Relaxed structures from a DFT study of atomic Cl adsorbed on TiN(111), with a full layer of NH in the places of the next N

They can include metastable forms and reference structures, such as a clean host or a free molecule. Learned potentials proposed many of the starting structures, and made any amorphous part.

A slab (ClH12N48O12Ti48), relaxed in rev-vdW-DF2 with the first 48 atoms held:
121
Lattice="10.362 0 0 -5.181 8.9737 0 0 0 27.0378" pbc="T T F"
O 1.727 0 5.007
O 6.908 0 5.007
O -0.863 1.496 5.007
O 4.317 1.496 5.007
O 1.727 2.991 5.007
O 6.908 2.991 5.007
O -0.863 4.487 5.007
O 4.317 4.487 5.007
O -3.454 5.982 5.007
O 1.727 5.982 5.007
O -0.863 7.479 5.007
O 4.317 7.479 5.007
Ti 3.454 0 5.958
Ti 8.635 0 5.958
Ti 0.863 1.496 5.958
Ti 6.045 1.496 5.958
Ti -1.727 2.991 5.958
Ti 3.454 2.991 5.958
Ti 0.863 4.487 5.958
Ti 6.045 4.487 5.958
Ti -1.727 5.982 5.958
Ti 3.454 5.982 5.958
Ti -4.317 7.479 5.958
Ti 0.863 7.479 5.958
N 0 0 7.18
N 5.181 0 7.18
N 2.591 1.496 7.18
N 7.772 1.496 7.18
N 0 2.991 7.18
N 5.181 2.991 7.18
N -2.591 4.487 7.18
N 2.591 4.487 7.18
N 0 5.982 7.18
N 5.181 5.982 7.18
N -2.591 7.479 7.18
N 2.591 7.479 7.18
Ti 1.727 0 8.401
Ti 6.908 0 8.401
Ti -0.863 1.496 8.401
Ti 4.317 1.496 8.401
Ti 1.727 2.991 8.401
Ti 6.908 2.991 8.401
Ti -0.863 4.487 8.401
Ti 4.317 4.487 8.401
Ti -3.454 5.982 8.401
Ti 1.727 5.982 8.401
Ti -0.863 7.479 8.401
Ti 4.317 7.479 8.401
N 3.454 0 9.625
N 8.635 0 9.619
N 0.866 1.497 9.619
N 6.041 1.496 9.623
N -1.727 2.994 9.618
N 3.454 2.994 9.625
N 0.866 4.492 9.622
N 6.044 4.487 9.625
N -1.725 5.984 9.625
N 3.456 5.983 9.625
N -4.315 7.476 9.623
N 0.863 7.48 9.625
Ti 2.59 1.498 10.841
Ti 7.767 1.498 10.831
Ti 0.004 2.999 10.83
Ti -2.588 4.487 10.841
Ti 2.593 7.482 10.84
Ti -5.177 8.971 10.831
Ti 5.179 0.004 10.854
Ti 5.178 2.992 10.853
Ti 2.593 4.493 10.852
Ti 0.004 5.987 10.852
Ti 5.185 5.982 10.854
Ti -2.588 7.476 10.853
N -0.863 1.497 12.032
N 1.727 0 12.063
N 6.908 0.002 12.063
N 4.324 1.497 12.074
N 1.727 2.994 12.062
N 6.908 2.991 12.063
N -0.861 4.489 12.062
N 4.319 4.488 12.074
N -3.456 5.989 12.074
N 1.725 5.979 12.074
N -0.863 7.48 12.074
N 4.32 7.479 12.063
Ti 3.467 0.012 13.313
Ti 8.638 0.004 13.282
Ti 0.866 1.501 13.281
Ti 6.082 1.5 13.335
Ti -1.724 2.996 13.281
Ti 3.468 2.989 13.313
Ti 0.849 4.461 13.334
Ti 6.048 4.504 13.313
Ti -1.736 5.994 13.313
Ti 3.446 5.981 13.313
Ti -4.332 7.513 13.335
Ti 0.866 7.47 13.313
N -0.008 0.016 14.36
N 2.592 1.497 14.372
N 7.79 1.497 14.36
N -0.008 2.978 14.359
N 5.188 2.996 14.383
N -2.59 4.489 14.372
N 2.59 4.482 14.382
N -0.004 5.979 14.382
N 5.177 5.989 14.382
N -2.59 7.487 14.383
N 2.591 7.479 14.372
N 0.008 8.973 14.382
H 5.214 0.006 15.407
H 10.212 0.257 15.375
H 2.475 1.493 15.392
H 8.069 1.494 15.375
H -0.15 2.732 15.373
H 5.216 2.976 15.407
H 7.828 4.383 15.391
H 2.56 4.457 15.406
H -0.01 5.941 15.406
H 5.17 6.014 15.407
H -2.62 7.5 15.407
H 2.644 7.571 15.393
Cl -0.86 1.504 17.008

A slab (ClH12N48O12Ti48), relaxed in vdW-DF2 with the first 48 atoms held:
121
Lattice="10.6041 0 0 -5.3021 9.1834 0 0 0 27.6696" pbc="T T F"
O 1.768 0 5.124
O 7.069 0 5.124
O -0.883 1.531 5.124
O 4.418 1.531 5.124
O 1.768 3.061 5.124
O 7.069 3.061 5.124
O -0.883 4.592 5.124
O 4.418 4.592 5.124
O -3.535 6.122 5.124
O 1.768 6.122 5.124
O -0.883 7.653 5.124
O 4.418 7.653 5.124
Ti 3.534 0 6.098
Ti 8.837 0 6.098
Ti 0.883 1.531 6.098
Ti 6.186 1.531 6.098
Ti -1.768 3.061 6.098
Ti 3.534 3.061 6.098
Ti 0.883 4.592 6.098
Ti 6.186 4.592 6.098
Ti -1.768 6.122 6.098
Ti 3.534 6.122 6.098
Ti -4.418 7.653 6.098
Ti 0.883 7.653 6.098
N 0 0 7.348
N 5.302 0 7.348
N 2.651 1.531 7.348
N 7.953 1.531 7.348
N 0 3.061 7.348
N 5.302 3.061 7.348
N -2.651 4.592 7.348
N 2.651 4.592 7.348
N 0 6.122 7.348
N 5.302 6.122 7.348
N -2.651 7.653 7.348
N 2.651 7.653 7.348
Ti 1.768 0 8.597
Ti 7.069 0 8.597
Ti -0.883 1.531 8.597
Ti 4.418 1.531 8.597
Ti 1.768 3.061 8.597
Ti 7.069 3.061 8.597
Ti -0.883 4.592 8.597
Ti 4.418 4.592 8.597
Ti -3.535 6.122 8.597
Ti 1.768 6.122 8.597
Ti -0.883 7.653 8.597
Ti 4.418 7.653 8.597
N 3.535 -0.001 9.85
N 8.836 0 9.842
N 0.885 1.531 9.842
N 6.182 1.531 9.847
N -1.768 3.063 9.842
N 3.535 3.063 9.85
N 0.886 4.596 9.847
N 6.185 4.591 9.85
N -1.766 6.123 9.85
N 3.536 6.122 9.85
N -4.416 7.65 9.847
N 0.883 7.654 9.85
Ti 5.299 0.004 11.108
Ti 2.647 1.532 11.092
Ti 7.949 1.532 11.083
Ti 0.004 3.068 11.083
Ti 5.298 3.061 11.107
Ti -2.648 4.589 11.091
Ti 2.652 4.598 11.107
Ti 0.005 6.126 11.107
Ti 5.307 6.122 11.108
Ti -2.649 7.649 11.108
Ti 2.655 7.659 11.091
Ti -5.298 9.181 11.084
N 7.069 0.002 12.341
N -0.883 1.53 12.31
N 1.766 3.063 12.341
N 7.069 3.059 12.341
N -0.881 4.592 12.34
N 4.421 7.654 12.341
N -3.536 9.182 12.341
N 4.421 1.531 12.351
N 4.419 4.592 12.352
N -3.536 6.125 12.351
N 1.766 6.12 12.351
N -0.883 7.653 12.352
Ti 3.55 0.012 13.628
Ti 8.838 0.002 13.597
Ti 0.888 1.536 13.596
Ti -1.765 3.067 13.595
Ti 3.551 3.057 13.628
Ti 6.189 4.611 13.628
Ti -1.778 6.134 13.628
Ti 3.524 6.119 13.628
Ti 0.886 7.642 13.628
Ti 6.225 1.535 13.655
Ti 0.868 4.564 13.654
Ti -4.434 7.688 13.655
N -0.008 0.015 14.671
N 5.309 -0.001 14.695
N 2.65 1.531 14.684
N 7.97 1.531 14.671
N -0.008 3.047 14.67
N 5.31 3.063 14.696
N -2.65 4.591 14.684
N 2.649 4.586 14.695
N -0.004 6.117 14.695
N 5.298 6.128 14.695
N -2.652 7.66 14.696
N 2.652 7.654 14.684
H 5.331 0.004 15.715
H 10.478 0.215 15.685
H 2.554 1.529 15.701
H 8.203 1.531 15.685
H -0.128 2.844 15.684
H 5.332 3.052 15.716
H 8.002 4.503 15.701
H 2.627 4.566 15.715
H -0.011 6.088 15.715
H 5.291 6.148 15.715
H -2.673 7.672 15.716
H 2.696 7.73 15.701
Cl -0.888 1.551 17.403
